Relaxed structures from a DFT study of Fe on Si's site at the perfect screw dislocation in Si (Fd-3m)

They can include metastable forms and reference structures, such as a clean host or a free molecule. Learned potentials proposed many of the starting structures, and made any amorphous part.

The defect in the perfect supercell (FeSi575), relaxed in r2SCAN:
576
Lattice="20.0042 -18.8602 0 20.0042 18.8602 0 0 0 15.3993" pbc="T T T"
Si 20.004 -16.502 0
Si 22.227 -15.716 0
Si 15.561 -13.357 0
Si 22.23 -13.357 0
Si 17.784 -12.572 0
Si 24.454 -12.571 0
Si 11.114 -10.215 0
Si 17.785 -10.214 0
Si 13.337 -9.429 0
Si 20.009 -9.428 0
Si 26.683 -9.423 0.001
Si 13.337 -7.072 0
Si 20.013 -7.071 -0.001
Si 8.888 -6.287 0
Si 15.561 -6.286 0
Si 22.238 -6.285 -0.001
Si 8.889 -3.93 0
Si 15.561 -3.929 0
Si 22.233 -3.928 0
Si 4.442 -3.144 0
Si 11.113 -3.145 0
Si 17.784 -3.144 0
Si 24.456 -3.143 -0.001
Si 4.444 -0.786 0
Si 11.113 -0.787 0
Si 17.783 -0.786 0
Si 24.453 -0.785 0
Si 31.119 -0.782 0.001
Si 37.783 -0.786 -0.001
Si -0.003 0 0
Si 6.667 -0.001 0
Si 13.336 -0.002 0
Si 20.006 0 0
Si 26.675 0.001 0
Si 33.341 0.001 0
Si 6.668 2.357 0
Si 13.336 2.355 0.001
Si 20.005 2.358 0
Si 26.673 2.358 0
Si 33.341 2.359 0
Si 8.891 3.141 0.001
Si 15.559 3.142 -0.001
Si 22.227 3.144 0
Si 28.896 3.145 0
Si 35.564 3.145 0
Si 8.893 5.499 0.002
Si 22.226 5.502 0
Si 28.895 5.502 0
Si 17.78 6.288 -0.001
Si 24.448 6.288 0
Si 31.118 6.288 0
Si 11.111 8.646 0.006
Si 24.447 8.645 0
Si 13.343 9.434 0.013
Si 19.999 9.432 -0.001
Si 26.67 9.431 0
Si 19.995 11.79 0
Si 26.669 11.788 0
Si 22.22 12.574 0.001
Si 22.223 14.932 0
Si 18.893 -15.716 1.925
Si 18.895 -13.358 1.925
Si 25.563 -13.359 1.925
Si 14.449 -12.572 1.925
Si 21.119 -12.572 1.925
Si 14.45 -10.214 1.925
Si 21.122 -10.214 1.924
Si 27.79 -10.215 1.925
Si 10.001 -9.429 1.925
Si 16.673 -9.429 1.925
Si 23.346 -9.428 1.923
Si 30.008 -9.416 1.926
Si 10.001 -7.072 1.926
Si 16.675 -7.072 1.925
Si 23.36 -7.07 1.918
Si 30.008 -7.062 1.926
Si 12.225 -6.287 1.926
Si 18.899 -6.286 1.924
Si 25.59 -6.286 1.911
Si 32.226 -6.293 1.861
Si 5.553 -3.929 1.925
Si 12.225 -3.93 1.925
Si 18.897 -3.929 1.924
Si 25.57 -3.929 1.923
Si 32.227 -3.934 1.917
Si 7.777 -3.145 1.925
Si 14.448 -3.144 1.925
Si 21.12 -3.143 1.924
Si 27.791 -3.145 1.92
Si 34.448 -3.144 1.92
Si 1.108 -0.786 1.924
Si 7.778 -0.787 1.925
Si 14.448 -0.787 1.925
Si 21.118 -0.785 1.925
Si 27.788 -0.786 1.924
Si 34.451 -0.786 1.924
Si 3.332 -0.001 1.925
Si 10.001 -0.002 1.925
Si 16.671 0 1.925
Si 23.341 0.001 1.925
Si 30.008 0.003 1.926
Si 36.673 0.001 1.924
Si 3.334 2.357 1.925
Si 10.001 2.355 1.926
Si 16.67 2.358 1.925
Si 23.339 2.358 1.925
Si 30.007 2.361 1.926
Si 36.675 2.358 1.925
Si 5.556 3.143 1.925
Si 12.223 3.141 1.925
Si 18.892 3.144 1.925
Si 25.561 3.145 1.925
Si 32.23 3.145 1.925
Si 12.222 5.499 1.925
Si 18.89 5.502 1.924
Si 25.56 5.502 1.925
Si 32.23 5.503 1.925
Si 7.782 6.288 1.925
Si 14.446 6.276 1.925
Si 21.113 6.288 1.925
Si 27.783 6.288 1.925
Si 14.453 8.631 1.939
Si 21.11 8.646 1.924
Si 27.782 8.645 1.925
Si 16.664 9.438 1.919
Si 23.334 9.431 1.925
Si 16.627 11.795 1.899
Si 23.331 11.789 1.925
Si 18.863 12.574 1.913
Si 25.555 12.573 1.925
Si 18.885 14.931 1.922
Si 21.109 15.716 1.924
Si 20.004 -16.502 3.85
Si 22.227 -15.716 3.85
Si 15.561 -13.358 3.85
Si 22.229 -13.358 3.85
Si 17.784 -12.572 3.85
Si 24.452 -12.572 3.85
Si 11.114 -10.215 3.85
Si 17.786 -10.214 3.849
Si 24.455 -10.215 3.849
Si 13.338 -9.429 3.85
Si 20.01 -9.429 3.849
Si 26.677 -9.428 3.849
Si 20.015 -7.071 3.847
Si 26.679 -7.07 3.849
Si 22.241 -6.286 3.845
Si 8.889 -3.93 3.85
Si 15.561 -3.929 3.85
Si 22.233 -3.929 3.849
Si 28.898 -3.926 3.85
Si 35.558 -3.927 3.847
Si 4.441 -3.144 3.849
Si 11.113 -3.145 3.85
Si 17.785 -3.144 3.85
Si 24.456 -3.144 3.848
Si 31.121 -3.147 3.846
Si 4.443 -0.787 3.85
Si 11.113 -0.787 3.85
Si 17.784 -0.786 3.85
Si 24.453 -0.786 3.849
Si 31.119 -0.788 3.849
Si 37.784 -0.785 3.849
Si -0.002 0 3.85
Si 6.666 -0.001 3.85
Si 13.336 -0.001 3.85
Si 26.675 0 3.849
Si 33.341 0 3.849
Si 6.667 2.357 3.85
Si 26.673 2.358 3.849
Si 33.341 2.358 3.85
Si 8.89 3.142 3.85
Si 35.564 3.145 3.85
Si 22.225 5.502 3.85
Si 11.112 6.288 3.85
Si 17.778 6.29 3.848
Si 24.448 6.288 3.85
Si 31.118 6.288 3.85
Si 11.112 8.645 3.848
Si 17.774 8.649 3.848
Si 13.33 9.438 3.848
Si 19.997 9.433 3.848
Si 26.669 9.431 3.85
Si 13.327 11.795 3.821
Si 19.982 11.79 3.842
Si 15.548 12.576 3.843
Si 22.211 12.574 3.846
Si 22.221 14.931 3.849
Si 17.776 15.717 3.849
Si 13.339 -7.072 3.85
Si 8.887 -6.287 3.85
Si 15.563 -6.287 3.85
Si 28.899 -6.282 3.851
Si 20.006 0.001 3.85
Si 13.335 2.357 3.85
Si 20.004 2.359 3.85
Si 15.558 3.142 3.851
Si 22.227 3.144 3.85
Si 28.895 3.145 3.851
Si 8.89 5.5 3.85
Si 15.558 5.499 3.853
Si 28.895 5.503 3.85
Si 24.445 8.646 3.85
Si 26.666 11.788 3.851
Si 18.893 -15.716 5.775
Si 18.895 -13.358 5.775
Si 25.562 -13.359 5.775
Si 14.449 -12.572 5.775
Si 21.118 -12.572 5.775
Si 14.45 -10.215 5.775
Si 21.12 -10.215 5.775
Si 27.786 -10.216 5.775
Si 10.001 -9.429 5.775
Si 16.674 -9.429 5.775
Si 23.343 -9.429 5.775
Si 10.001 -7.072 5.775
Si 16.678 -7.072 5.775
Si 23.345 -7.071 5.775
Si 30.009 -7.069 5.775
Si 12.225 -6.287 5.775
Si 18.904 -6.287 5.775
Si 25.566 -6.285 5.775
Si 32.23 -6.287 5.775
Si 5.552 -3.93 5.774
Si 12.225 -3.93 5.775
Si 18.898 -3.929 5.775
Si 25.565 -3.928 5.775
Si 32.228 -3.93 5.775
Si 7.776 -3.145 5.775
Si 14.449 -3.144 5.775
Si 21.121 -3.144 5.775
Si 27.787 -3.141 5.775
Si 34.45 -3.143 5.775
Si 1.109 -0.786 5.775
Si 7.777 -0.787 5.774
Si 14.448 -0.786 5.775
Si 21.119 -0.786 5.775
Si 27.786 -0.784 5.775
Si 34.451 -0.785 5.775
Si 3.332 0 5.775
Si 10.001 -0.001 5.775
Si 16.672 -0.002 5.775
Si 23.341 -0.001 5.775
Si 30.009 -0.001 5.775
Si 36.673 0.001 5.775
Si 3.333 2.357 5.775
Si 10.001 2.356 5.775
Si 16.671 2.355 5.775
Si 23.339 2.358 5.775
Si 30.008 2.357 5.775
Si 36.675 2.358 5.775
Si 5.556 3.143 5.775
Si 12.223 3.143 5.775
Si 18.892 3.146 5.775
Si 25.562 3.144 5.775
Si 32.23 3.144 5.775
Si 12.223 5.501 5.775
Si 18.89 5.505 5.775
Si 25.56 5.502 5.775
Si 32.23 5.502 5.775
Si 7.78 6.287 5.775
Si 14.444 6.291 5.775
Si 21.112 6.289 5.775
Si 27.782 6.289 5.775
Si 21.108 8.647 5.775
Si 27.782 8.646 5.775
Si 14.444 8.65 5.775
Si 10.003 9.433 5.775
Si 16.665 9.435 5.775
Si 23.332 9.432 5.775
Si 16.657 11.791 5.775
Si 23.322 11.789 5.774
Si 18.88 12.575 5.775
Si 25.55 12.573 5.775
Si 18.887 14.932 5.774
Si 21.11 15.717 5.774
Si 20.004 -16.502 7.7
Si 22.227 -15.716 7.7
Si 15.561 -13.358 7.7
Si 22.229 -13.358 7.7
Si 17.784 -12.572 7.7
Si 24.452 -12.572 7.7
Si 11.114 -10.215 7.699
Si 17.786 -10.214 7.7
Si 24.455 -10.215 7.7
Si 13.338 -9.429 7.699
Si 20.01 -9.429 7.7
Si 26.677 -9.428 7.7
Si 13.339 -7.072 7.699
Si 20.015 -7.071 7.702
Si 26.679 -7.07 7.7
Si 8.887 -6.287 7.699
Si 15.563 -6.287 7.699
Si 22.241 -6.286 7.705
Si 28.899 -6.282 7.698
Si 8.889 -3.93 7.699
Si 15.561 -3.929 7.699
Si 22.233 -3.929 7.701
Si 28.898 -3.926 7.7
Si 35.558 -3.927 7.702
Si 4.441 -3.144 7.7
Si 11.113 -3.145 7.699
Si 17.785 -3.144 7.7
Si 24.456 -3.144 7.701
Si 31.121 -3.147 7.703
Si 4.443 -0.787 7.7
Si 11.113 -0.787 7.699
Si 17.784 -0.786 7.7
Si 24.453 -0.786 7.7
Si 31.119 -0.788 7.701
Si 37.784 -0.785 7.7
Si -0.002 0 7.7
Si 6.666 -0.001 7.7
Si 13.336 -0.001 7.699
Si 20.006 0 7.699
Si 26.675 0 7.701
Si 33.341 0 7.7
Si 6.667 2.357 7.699
Si 13.335 2.357 7.699
Si 20.004 2.359 7.699
Si 26.673 2.358 7.7
Si 33.341 2.358 7.7
Si 8.89 3.142 7.699
Si 15.558 3.141 7.698
Si 22.227 3.144 7.699
Si 28.895 3.145 7.698
Si 35.564 3.145 7.7
Si 8.891 5.5 7.699
Si 15.558 5.499 7.696
Si 22.225 5.502 7.699
Si 28.895 5.503 7.699
Si 11.112 6.288 7.7
Si 17.778 6.29 7.701
Si 24.448 6.288 7.699
Si 31.118 6.288 7.699
Si 11.112 8.645 7.701
Si 17.773 8.649 7.702
Si 24.445 8.646 7.699
Si 13.33 9.438 7.702
Si 19.997 9.433 7.701
Si 26.669 9.431 7.699
Si 13.327 11.795 7.728
Si 19.983 11.79 7.707
Si 26.666 11.788 7.698
Si 15.548 12.576 7.706
Si 22.211 12.574 7.703
Si 22.221 14.931 7.7
Si 17.777 15.717 7.701
Si 18.893 -15.715 9.625
Si 18.895 -13.358 9.625
Si 25.563 -13.359 9.624
Si 14.449 -12.572 9.624
Si 21.119 -12.571 9.625
Si 14.45 -10.214 9.624
Si 21.122 -10.214 9.625
Si 27.79 -10.215 9.624
Si 10.001 -9.429 9.624
Si 16.673 -9.429 9.624
Si 23.346 -9.427 9.626
Si 30.008 -9.416 9.624
Si 10.001 -7.072 9.624
Si 16.675 -7.072 9.625
Si 23.36 -7.07 9.632
Si 30.008 -7.062 9.623
Si 12.225 -6.287 9.624
Si 18.899 -6.286 9.625
Si 25.59 -6.286 9.638
Si 5.553 -3.929 9.624
Si 12.225 -3.93 9.624
Si 18.897 -3.929 9.625
Si 25.57 -3.929 9.626
Si 32.228 -3.934 9.632
Si 7.777 -3.145 9.624
Si 14.448 -3.144 9.624
Si 21.12 -3.143 9.625
Si 27.791 -3.145 9.629
Si 34.448 -3.144 9.629
Si 1.108 -0.786 9.625
Si 7.778 -0.787 9.624
Si 14.448 -0.787 9.624
Si 21.118 -0.785 9.624
Si 27.788 -0.786 9.626
Si 34.451 -0.786 9.625
Si 3.332 -0.001 9.625
Si 10.001 -0.003 9.624
Si 16.671 0 9.624
Si 23.341 0.001 9.625
Si 30.008 0.003 9.623
Si 36.673 0.001 9.625
Si 3.334 2.357 9.624
Si 10.001 2.355 9.623
Si 16.67 2.358 9.624
Si 23.339 2.358 9.624
Si 30.007 2.361 9.623
Si 36.675 2.358 9.625
Si 5.557 3.143 9.624
Si 12.223 3.141 9.625
Si 18.892 3.144 9.624
Si 25.561 3.144 9.624
Si 32.23 3.145 9.624
Si 12.222 5.499 9.624
Si 18.89 5.502 9.625
Si 25.56 5.502 9.624
Si 32.23 5.503 9.624
Si 7.782 6.288 9.624
Si 14.446 6.276 9.624
Si 21.113 6.288 9.624
Si 27.783 6.288 9.624
Si 14.453 8.631 9.61
Si 21.11 8.646 9.625
Si 27.782 8.645 9.624
Si 16.664 9.438 9.631
Si 23.334 9.431 9.624
Si 16.627 11.795 9.65
Si 23.331 11.789 9.624
Si 18.863 12.574 9.636
Si 25.555 12.573 9.624
Si 18.885 14.931 9.627
Si 21.109 15.716 9.625
Si 32.226 -6.293 9.689
Si 20.004 -16.502 11.549
Si 22.228 -15.716 11.549
Si 15.561 -13.357 11.549
Si 22.23 -13.357 11.549
Si 17.784 -12.572 11.549
Si 24.454 -12.571 11.549
Si 11.114 -10.215 11.549
Si 17.785 -10.214 11.549
Si 13.337 -9.429 11.549
Si 20.009 -9.428 11.55
Si 26.683 -9.423 11.548
Si 13.337 -7.072 11.549
Si 20.013 -7.071 11.55
Si 8.888 -6.287 11.549
Si 15.561 -6.287 11.549
Si 8.889 -3.93 11.549
Si 15.561 -3.929 11.549
Si 22.233 -3.928 11.55
Si 4.442 -3.144 11.549
Si 11.113 -3.145 11.549
Si 17.784 -3.144 11.549
Si 4.444 -0.786 11.549
Si 11.113 -0.787 11.549
Si 17.783 -0.786 11.549
Si 24.453 -0.785 11.549
Si 31.119 -0.782 11.549
Si -0.003 0 11.55
Si 6.667 -0.001 11.549
Si 13.336 -0.002 11.549
Si 20.006 0 11.549
Si 26.675 0.001 11.55
Si 33.341 0.001 11.55
Si 6.668 2.357 11.549
Si 13.336 2.355 11.548
Si 20.005 2.358 11.549
Si 26.673 2.358 11.549
Si 33.341 2.359 11.549
Si 8.891 3.141 11.549
Si 22.227 3.144 11.549
Si 28.896 3.144 11.549
Si 35.564 3.145 11.549
Si 8.893 5.499 11.547
Si 22.226 5.502 11.549
Si 28.895 5.502 11.549
Si 24.448 6.288 11.549
Si 31.118 6.288 11.549
Si 11.11 8.645 11.543
Si 24.447 8.645 11.549
Si 13.343 9.433 11.536
Si 26.67 9.431 11.549
Si 19.995 11.79 11.55
Si 26.669 11.788 11.549
Si 22.22 12.574 11.549
Si 22.223 14.932 11.549
Si 24.458 -10.212 11.551
Si 26.721 -7.066 11.567
Si 22.238 -6.285 11.551
Si 28.966 -6.291 11.583
Si 28.906 -3.933 11.552
Si 35.554 -3.933 11.555
Si 24.456 -3.143 11.55
Si 31.123 -3.144 11.554
Si 37.783 -0.786 11.55
Si 15.559 3.142 11.55
Si 15.558 5.5 11.551
Si 11.117 6.283 11.554
Si 17.78 6.288 11.55
Si 17.776 8.646 11.552
Si 19.999 9.432 11.55
Si 15.492 12.569 11.589
Si 17.773 15.715 11.551
Si 13.254 11.791 11.681
Si 18.895 -15.714 13.474
Si 18.896 -13.356 13.474
Si 25.56 -13.362 13.474
Si 14.449 -12.572 13.474
Si 21.119 -12.571 13.474
Si 14.449 -10.215 13.474
Si 21.122 -10.214 13.474
Si 27.773 -10.23 13.474
Si 10.002 -9.43 13.474
Si 16.673 -9.429 13.474
Si 23.345 -9.427 13.474
Si 29.994 -9.425 13.474
Si 10.001 -7.072 13.474
Si 16.674 -7.071 13.474
Si 23.353 -7.07 13.474
Si 30.171 -7.066 13.474
Si 12.225 -6.287 13.474
Si 18.899 -6.286 13.474
Si 25.58 -6.285 13.474
Si 5.554 -3.929 13.474
Si 12.225 -3.93 13.474
Si 18.897 -3.928 13.474
Si 25.57 -3.927 13.474
Si 32.229 -3.895 13.474
Si 7.777 -3.144 13.474
Si 14.448 -3.144 13.474
Si 21.12 -3.143 13.474
Si 27.793 -3.144 13.474
Si 34.445 -3.143 13.474
Si 1.109 -0.785 13.474
Si 7.778 -0.787 13.474
Si 14.448 -0.787 13.474
Si 21.118 -0.785 13.474
Si 27.787 -0.786 13.474
Si 34.452 -0.781 13.474
Si 3.332 0 13.474
Si 10.001 -0.002 13.474
Si 16.671 -0.001 13.474
Si 23.341 0.001 13.474
Si 30.009 0 13.474
Si 36.675 0.005 13.474
Si 3.333 2.357 13.474
Si 10.001 2.355 13.474
Si 16.671 2.356 13.474
Si 23.339 2.358 13.474
Si 30.007 2.358 13.474
Si 36.676 2.362 13.474
Si 5.556 3.141 13.474
Si 12.224 3.137 13.474
Si 18.893 3.144 13.474
Si 25.562 3.144 13.474
Si 32.23 3.144 13.474
Si 12.224 5.493 13.474
Si 18.892 5.501 13.474
Si 25.56 5.502 13.474
Si 32.23 5.502 13.474
Si 7.782 6.276 13.474
Si 14.441 6.283 13.474
Si 21.114 6.288 13.474
Si 27.783 6.288 13.474
Si 14.453 8.645 13.474
Si 21.112 8.645 13.474
Si 27.782 8.645 13.474
Si 16.667 9.444 13.474
Si 23.335 9.431 13.474
Fe 12.225 10.665 13.474
Si 16.665 11.799 13.474
Si 23.332 11.789 13.474
Si 18.887 12.578 13.474
Si 25.556 12.573 13.474
Si 18.889 14.934 13.474
Si 21.112 15.718 13.474
Si 13.254 11.792 15.267
Si 24.458 -10.212 15.397
Si 26.72 -7.066 15.381
Si 28.966 -6.291 15.366
Si 28.906 -3.933 15.396
Si 35.554 -3.933 15.393
Si 31.122 -3.144 15.395
Si 15.558 5.5 15.398
Si 11.117 6.283 15.394
Si 17.776 8.646 15.396
Si 15.492 12.569 15.36
Si 17.773 15.715 15.397
